Relaxed structures from a DFT study of a free-standing 1.51 nm diameter [100] nanowire of Al (Fm-3m); 45 atoms per repeat

They can include metastable forms, forms that only their symmetry keeps from distorting, and reference structures, such as a clean host or a free molecule. Many lattices were held, and may come from another functional.

A wire (45 Al atoms), relaxed in PBEsol:
45
Lattice="3.9884 0 0 0 25.4 0 0 -12.7 21.9971" pbc="T F F"
Al 1.994 4.971 4.059
Al 1.994 7.729 4.059
Al 0 3.526 5.316
Al 0 9.174 5.316
Al 0 6.35 5.421
Al 1.994 2.07 6.718
Al 1.994 10.63 6.718
Al 1.994 4.913 6.812
Al 1.994 7.787 6.812
Al 0 3.498 8.146
Al 0 9.202 8.146
Al 0 0.668 8.174
Al 0 6.35 8.176
Al 0 12.032 8.174
Al 1.994 -0.589 9.62
Al 1.994 2.164 9.562
Al 1.994 4.92 9.569
Al 1.994 7.78 9.569
Al 1.994 10.536 9.562
Al 1.994 13.289 9.62
Al 0 0.772 10.999
Al 0 3.527 10.999
Al 0 6.35 10.999
Al 0 9.173 10.999
Al 0 11.928 10.999
Al 1.994 -0.589 12.377
Al 1.994 2.164 12.435
Al 1.994 4.92 12.428
Al 1.994 7.78 12.428
Al 1.994 10.536 12.435
Al 1.994 13.289 12.377
Al 0 0.668 13.823
Al 0 6.35 13.821
Al 0 12.032 13.823
Al 0 3.498 13.851
Al 0 9.202 13.851
Al 1.994 4.913 15.185
Al 1.994 7.787 15.185
Al 1.994 2.07 15.279
Al 1.994 10.63 15.279
Al 0 6.35 16.576
Al 0 3.526 16.681
Al 0 9.174 16.681
Al 1.994 4.971 17.938
Al 1.994 7.729 17.938

A wire (45 Al atoms), relaxed in r2SCAN:
45
Lattice="3.9884 0 0 0 25.4 0 0 -12.7 21.9971" pbc="T F F"
Al 1.994 4.976 4.125
Al 1.994 7.724 4.125
Al 0 3.543 5.338
Al 0 9.157 5.338
Al 0 6.35 5.459
Al 1.994 2.088 6.736
Al 1.994 10.612 6.736
Al 1.994 4.919 6.833
Al 1.994 7.781 6.833
Al 0 0.69 8.191
Al 0 3.505 8.153
Al 0 6.35 8.203
Al 0 9.195 8.153
Al 0 12.01 8.192
Al 1.994 -0.524 9.624
Al 1.994 2.184 9.567
Al 1.994 4.936 9.584
Al 1.994 7.764 9.584
Al 1.994 10.516 9.567
Al 1.994 13.224 9.624
Al 0 0.811 10.999
Al 0 3.554 10.999
Al 0 6.35 10.999
Al 0 9.146 10.999
Al 0 11.889 10.999
Al 1.994 -0.524 12.373
Al 1.994 2.184 12.43
Al 1.994 4.936 12.413
Al 1.994 7.764 12.413
Al 1.994 10.516 12.43
Al 1.994 13.224 12.373
Al 0 0.69 13.806
Al 0 3.505 13.844
Al 0 6.35 13.794
Al 0 9.195 13.844
Al 0 12.01 13.806
Al 1.994 4.919 15.164
Al 1.994 7.781 15.164
Al 1.994 2.088 15.261
Al 1.994 10.612 15.261
Al 0 6.35 16.538
Al 0 3.543 16.659
Al 0 9.157 16.66
Al 1.994 4.976 17.872
Al 1.994 7.724 17.872
